Relaxed crystal structures

SrB12H12 (P31c), relaxed in r2SCAN:
{"group": "P31c", "cell": {"a": 7.038, "c": 11.434}, "sites": [["Sr", "2b", "1/3", "2/3", 0], ["B", "6c", 0.0724, 0.4723, 0.3442], ["B", "6c", 0.137, 0.7327, 0.4004], ["B", "6c", 0.1721, 0.5451, 0.4889], ["B", "6c", 0.2128, 0.7084, 0.2554], ["H", "6c", 0.0006, 0.7801, 0.9218], ["H", "6c", 0.0613, 0.4585, 0.5731], ["H", "6c", 0.1119, 0.4466, 0.8208], ["H", "6c", 0.1266, 0.7392, 0.1728]]}

SrPbB8O14 (Pm), relaxed in r2SCAN:
{"group": "Pm", "cell": {"a": 4.243, "b": 10.79, "c": 4.444, "beta": 90.01}, "sites": [["Pb", "1a", 0.945, 0, 0.28], ["Sr", "1b", 0.4119, 0.5, 0.6904], ["B", "2c", 0.938, 0.379, 0.1515], ["B", "2c", 0.4408, 0.1227, 0.8036], ["B", "2c", 0.9132, 0.2502, 0.6545], ["B", "2c", 0.4137, 0.2528, 0.2998], ["O", "1a", 0.3346, 0, 0.7109], ["O", "1b", 0.8305, 0.5, 0.2464], ["O", "2c", 0.8694, 0.3588, 0.8346], ["O", "2c", 0.3645, 0.1449, 0.1169], ["O", "2c", 0.2732, 0.3656, 0.2069], ["O", "2c", 0.7735, 0.1379, 0.75], ["O", "2c", 0.2696, 0.2217, 0.6065], ["O", "2c", 0.7685, 0.28, 0.3464]]}

SrB2S4 (R3c), relaxed in r2SCAN:
{"group": "R3c", "cell": {"a": 14.735, "c": 14.953}, "sites": [["Sr", "18b", 0.3529, 0.991, 0.127], ["B", "18b", 0.1381, 0.0507, 0.0166], ["B", "18b", 0.1324, 0.0298, 0.2745], ["S", "18b", 0.2759, 0.1075, 1.007], ["S", "18b", 0.091, 0.1438, 0.0223], ["S", "18b", 0.2674, 0.0666, 0.278], ["S", "18b", 0.1076, 0.1386, 0.2739]]}

SrB2S4 (Cc), relaxed in r2SCAN:
{"group": "Cc", "cell": {"a": 13.876, "b": 14.859, "c": 9.162, "beta": 100.64}, "sites": [["Sr", "4a", 0, 0.0676, 0], ["Sr", "4a", 0.1584, 0.4211, 0.226], ["Sr", "4a", 0.3121, 0.1114, 0.3242], ["B", "4a", 0.02, 0.2296, 0.3224], ["B", "4a", 0.1168, 0.3336, 0.8011], ["B", "4a", 0.1509, 0.1364, 0.7296], ["B", "4a", 0.2546, 0.285, 0.5875], ["B", "4a", 0.3856, 0.347, 0.0251], ["B", "4a", 0.3996, 0.143, 0.9863], ["S", "4a", 0.0631, 0.4189, 0.8964], ["S", "4a", 0.0742, 0.2176, 0.8033], ["S", "4a", 0.1053, 0.2178, 0.2003], ["S", "4a", 0.1312, 0.021, 0.769], ["S", "4a", 0.207, 0.3726, 0.6936], ["S", "4a", 0.2432, 0.1652, 0.6207], ["S", "4a", 0.3207, 0.312, 0.444], ["S", "4a", 0.3339, 0.2369, 0.0522], ["S", "4a", 0.3518, 0.444, 0.1169], ["S", "4a", 0.3717, 0.0357, 0.0502], ["S", "4a", 0.4693, 0.3693, 0.897], ["S", "4a", 0.489, 0.1555, 0.8636]]}

SrB2S4 (Cc), relaxed in LDA:
{"group": "Cc", "cell": {"a": 13.544, "b": 14.551, "c": 8.779, "beta": 102.3}, "sites": [["Sr", "4a", 0, 0.0672, 0], ["Sr", "4a", 0.1602, 0.4235, 0.2381], ["Sr", "4a", 0.3136, 0.1138, 0.3277], ["B", "4a", 0.0222, 0.2293, 0.3226], ["B", "4a", 0.1154, 0.3334, 0.8059], ["B", "4a", 0.1504, 0.1345, 0.7339], ["B", "4a", 0.2573, 0.2847, 0.5943], ["B", "4a", 0.3851, 0.3475, 0.0277], ["B", "4a", 0.3996, 0.1419, 0.9875], ["S", "4a", 0.0602, 0.4199, 0.9028], ["S", "4a", 0.0692, 0.2166, 0.8013], ["S", "4a", 0.1098, 0.2187, 0.1997], ["S", "4a", 0.1328, 0.0174, 0.7776], ["S", "4a", 0.2097, 0.3736, 0.7032], ["S", "4a", 0.2462, 0.1632, 0.6279], ["S", "4a", 0.3242, 0.3114, 0.4471], ["S", "4a", 0.3302, 0.2363, 0.0507], ["S", "4a", 0.3522, 0.4465, 0.1235], ["S", "4a", 0.3738, 0.033, 0.0561], ["S", "4a", 0.471, 0.3708, 0.8995], ["S", "4a", 0.4903, 0.1543, 0.8635]]}

SrB2S4 (Cc), relaxed in r2SCAN:
{"group": "Cc", "cell": {"a": 12.679, "b": 14.326, "c": 10.365, "beta": 96.16}, "sites": [["Sr", "4a", 0, 0.0725, 0], ["Sr", "4a", 0.1202, 0.4025, 0.0865], ["Sr", "4a", 0.3423, 0.0811, 0.2567], ["B", "4a", 0.014, 0.2408, 0.6514], ["B", "4a", 0.0507, 0.3683, 0.4205], ["B", "4a", 0.0759, 0.1565, 0.3966], ["B", "4a", 0.2537, 0.2258, 0.9061], ["B", "4a", 0.3029, 0.376, 0.7091], ["B", "4a", 0.3302, 0.1693, 0.6484], ["S", "4a", 0.024, 0.3596, 0.5884], ["S", "4a", 0.0543, 0.1372, 0.5656], ["S", "4a", 0.0634, 0.4798, 0.3483], ["S", "4a", 0.0731, 0.2697, 0.317], ["S", "4a", 0.101, 0.0548, 0.3057], ["S", "4a", 0.2012, 0.1986, 0.0553], ["S", "4a", 0.2709, 0.349, 0.8727], ["S", "4a", 0.2906, 0.132, 0.8037], ["S", "4a", 0.3239, 0.2884, 0.5858], ["S", "4a", 0.3246, 0.4936, 0.6656], ["S", "4a", 0.3722, 0.0758, 0.5525], ["S", "4a", 0.4663, 0.2651, 0.3051]]}

SrB2Se2S2 (Cc), relaxed in r2SCAN:
{"group": "Cc", "cell": {"a": 13.129, "b": 14.7, "c": 10.599, "beta": 97.27}, "sites": [["Sr", "4a", 0, 0.0652, 0], ["Sr", "4a", 0.1336, 0.395, 0.097], ["Sr", "4a", 0.3561, 0.0767, 0.2575], ["B", "4a", 0.0217, 0.2392, 0.6494], ["B", "4a", 0.0629, 0.3643, 0.431], ["B", "4a", 0.0884, 0.1593, 0.4055], ["B", "4a", 0.2634, 0.2237, 0.9063], ["B", "4a", 0.3141, 0.3749, 0.7262], ["B", "4a", 0.3419, 0.1768, 0.6579], ["S", "4a", 0.0311, 0.3555, 0.5915], ["S", "4a", 0.0635, 0.1388, 0.568], ["S", "4a", 0.0871, 0.2699, 0.3291], ["S", "4a", 0.2774, 0.3445, 0.8808], ["S", "4a", 0.3033, 0.1352, 0.8056], ["S", "4a", 0.3368, 0.294, 0.6021], ["Se", "4a", 0.0794, 0.4819, 0.357], ["Se", "4a", 0.1165, 0.0525, 0.3107], ["Se", "4a", 0.206, 0.1902, 0.059], ["Se", "4a", 0.3399, 0.5006, 0.692], ["Se", "4a", 0.3877, 0.0805, 0.5557], ["Se", "4a", 0.4684, 0.267, 0.3084]]}

Sr2PbB6S12 (Cc), relaxed in r2SCAN:
{"group": "Cc", "cell": {"a": 12.648, "b": 14.318, "c": 10.349, "beta": 96.29}, "sites": [["Sr", "4a", 0, 0.073, 0], ["Sr", "4a", 0.1166, 0.4031, 0.0808], ["Pb", "4a", 0.3427, 0.0863, 0.2645], ["B", "4a", 0.0084, 0.2433, 0.6453], ["B", "4a", 0.0432, 0.3695, 0.4134], ["B", "4a", 0.0707, 0.158, 0.3923], ["B", "4a", 0.2497, 0.227, 0.9009], ["B", "4a", 0.2987, 0.3765, 0.7028], ["B", "4a", 0.3245, 0.1695, 0.6431], ["S", "4a", 0.0169, 0.3619, 0.5816], ["S", "4a", 0.0492, 0.1394, 0.5616], ["S", "4a", 0.056, 0.4813, 0.3405], ["S", "4a", 0.067, 0.2708, 0.3111], ["S", "4a", 0.0968, 0.0559, 0.3028], ["S", "4a", 0.1981, 0.2009, 0.0513], ["S", "4a", 0.2675, 0.3502, 0.8668], ["S", "4a", 0.2846, 0.1323, 0.7985], ["S", "4a", 0.3186, 0.2884, 0.5794], ["S", "4a", 0.3212, 0.4939, 0.6586], ["S", "4a", 0.3678, 0.0756, 0.5485], ["S", "4a", 0.4608, 0.2629, 0.3]]}

Sr2SnB6S12 (Cc), relaxed in LDA:
{"group": "Cc", "cell": {"a": 12.093, "b": 13.893, "c": 10.053, "beta": 97.81}, "sites": [["Sr", "4a", 0, 0.0678, 0], ["Sr", "4a", 0.1243, 0.3976, 0.0851], ["Sn", "4a", 0.3525, 0.0858, 0.2707], ["B", "4a", 1.0177, 0.2454, 0.6541], ["B", "4a", 0.0477, 0.373, 0.417], ["B", "4a", 0.0804, 0.1576, 0.3976], ["B", "4a", 0.2601, 0.2235, 0.912], ["B", "4a", 0.3088, 0.3807, 0.7168], ["B", "4a", 0.3312, 0.1717, 0.6453], ["S", "4a", 0.0229, 0.3665, 0.5889], ["S", "4a", 0.0628, 0.1392, 0.572], ["S", "4a", 0.0637, 0.4868, 0.3411], ["S", "4a", 0.0718, 0.2722, 0.3129], ["S", "4a", 0.1092, 0.0537, 0.3066], ["S", "4a", 0.2054, 0.1937, 0.0626], ["S", "4a", 0.2824, 0.35, 0.8842], ["S", "4a", 0.2956, 0.1291, 0.804], ["S", "4a", 0.3205, 0.2946, 0.5832], ["S", "4a", 0.3357, 0.5028, 0.6828], ["S", "4a", 0.3744, 0.0758, 0.5474], ["S", "4a", 0.4703, 0.259, 0.3129]]}

Sr2SnB6S12 (Cc), relaxed in r2SCAN:
{"group": "Cc", "cell": {"a": 12.708, "b": 14.254, "c": 10.519, "beta": 93.97}, "sites": [["Sr", "4a", 0, 0.075, 0], ["Sr", "4a", 0.108, 0.4048, 0.0646], ["Sn", "4a", 0.3525, 0.0904, 0.2856], ["B", "4a", -0.0011, 0.2498, 0.6321], ["B", "4a", 0.0247, 0.3719, 0.397], ["B", "4a", 0.0524, 0.1596, 0.3802], ["B", "4a", 0.2376, 0.2314, 0.8837], ["B", "4a", 0.2873, 0.3796, 0.6843], ["B", "4a", 0.3127, 0.1718, 0.6291], ["S", "4a", 0.001, 0.3676, 0.564], ["S", "4a", 0.0357, 0.1441, 0.5502], ["S", "4a", 0.0388, 0.4849, 0.3228], ["S", "4a", 0.0499, 0.2726, 0.2972], ["S", "4a", 0.0749, 0.0561, 0.2935], ["S", "4a", 0.1894, 0.2069, 0.0353], ["S", "4a", 0.2601, 0.3547, 0.8483], ["S", "4a", 0.268, 0.1341, 0.781], ["S", "4a", 0.3076, 0.2899, 0.5635], ["S", "4a", 0.3088, 0.4965, 0.6352], ["S", "4a", 0.3618, 0.0769, 0.538], ["S", "4a", 0.4608, 0.2546, 0.2921]]}

Sr2SnB6S12 (R-3), relaxed in r2SCAN:
{"group": "R-3", "cell": {"a": 8.66, "c": 21.147}, "sites": [["Sr", "6c", 0, 0, 0.1966], ["Sn", "3a", 0, 0, 0], ["B", "18f", 0.0382, 0.2181, 0.5832], ["S", "18f", 0.0399, 0.2721, 0.9086], ["S", "18f", 0.0406, 0.2331, 0.4125]]}

Sr2SnB6S12 (Cc), relaxed in r2SCAN:
{"group": "Cc", "cell": {"a": 12.758, "b": 13.982, "c": 10.593, "beta": 97.1}, "sites": [["Sn", "4a", 0.995, 0.0589, 0.99], ["Sr", "4a", 0.1523, 0.396, 0.1814], ["Sr", "4a", 0.3788, 0.0765, 0.3482], ["B", "4a", 0.0609, 0.2395, 0.7391], ["B", "4a", 0.0954, 0.3698, 0.5168], ["B", "4a", 0.1207, 0.1528, 0.4971], ["B", "4a", 0.3041, 0.2305, 0.0086], ["B", "4a", 0.3483, 0.386, 0.8168], ["B", "4a", 0.369, 0.1786, 0.7477], ["S", "4a", 0.0622, 0.3615, 0.6783], ["S", "4a", 0.097, 0.1318, 0.6603], ["S", "4a", 0.1017, 0.4836, 0.443], ["S", "4a", 0.1288, 0.2691, 0.4218], ["S", "4a", 0.1396, 0.052, 0.3985], ["S", "4a", 0.2526, 0.2019, 0.1519], ["S", "4a", 0.3216, 0.3575, 0.9768], ["S", "4a", 0.336, 0.1371, 0.9007], ["S", "4a", 0.3649, 0.3015, 0.6906], ["S", "4a", 0.365, 0.511, 0.7808], ["S", "4a", 0.4076, 0.085, 0.6474], ["S", "4a", 0.5198, 0.2653, 0.3945]]}
